Computed properties of Li4PbSb2 (R-3m)

This crystal was built from Li4RaSb2 (R-3m; itself a constructed crystal) by replacing Ra by Pb.

How was it computed?
HSE06: hybrid DFT (our DFT code), gave the structure
r2SCAN: meta-GGA DFT (our DFT code), relaxed for itself
PBEsol+SOC: plane-wave DFT (VASP), relaxed for itself

Computing times, on virtual CPUs of a shared Intel Xeon server
Method | k-points | One run
HSE06 (our DFT code) | 6×6×6 | 95 s on 4 CPUs
HSE06 (VASP) | 3×3×3 | not given
r2SCAN (our DFT code) | 6×6×6 | 60 s on 1 CPU
PBEsol+SOC (VASP) | 6×6×6 | not given
r2SCAN+rVV10 (our DFT code) | 6×6×6 | 37 s on 1 CPU
SCAN+rVV10 (VASP) | 6×6×6 | not given
DD-r2SCANH (VASP) | 4×4×4 | not given
One run is the wall time to compute the 7-atom cell from scratch, at fixed geometry with those k-points, plus any analysis of its bands, orbitals and charges, which differs between methods. One run of DD-r2SCANH (VASP) leaves out the run for its permittivity. Semilocal runs correct the energies, forces and stresses of HSE06 (VASP) for a coarse k-mesh, and a single run's time leaves them out.

An atom moved by 1.0 Å as the cell relaxed, so its bonds may not be those that it was built with.

Where are the atoms?
The crystal is trigonal (R-3m). Its primitive cell in extended XYZ format, in Å:
7
Lattice="2.3683 -4.102 0 -2.3683 -4.102 0 2.3683 1.3673 -8.0776" pbc="T T T"
Li 0 -2.735 -4.859
Li 2.368 -4.102 -3.219
Li 2.368 -1.367 -6.297
Li 0 -5.469 -1.78
Sb 0 -2.735 -2.029
Sb 2.368 -4.102 -6.049
Pb 0 0 0

What does the calculation predict?
Band gap (eV): HSE06 gives 0.97, r2SCAN gives 0.91, PBEsol+SOC gives 0.36
Formation energy (eV/atom): HSE06 gives −0.542, r2SCAN gives −0.561
Volume per atom (Å³): HSE06 gives 22.42, r2SCAN gives 22.68, PBEsol+SOC gives 22.17
Harmonic-mean electron mass (m_e): r2SCAN gives 0.224
Harmonic-mean hole mass (m_e): r2SCAN gives 0.42

In HSE06 the gap is indirect.

What is known of its stability?
At 0 K, HSE06 finds no imaginary vibration at the zone centre, though the machine-learned potential PET-MAD-S 1.6 finds it unstable, with imaginary vibration in a supercell of 56 atoms (down to 35i cm⁻¹).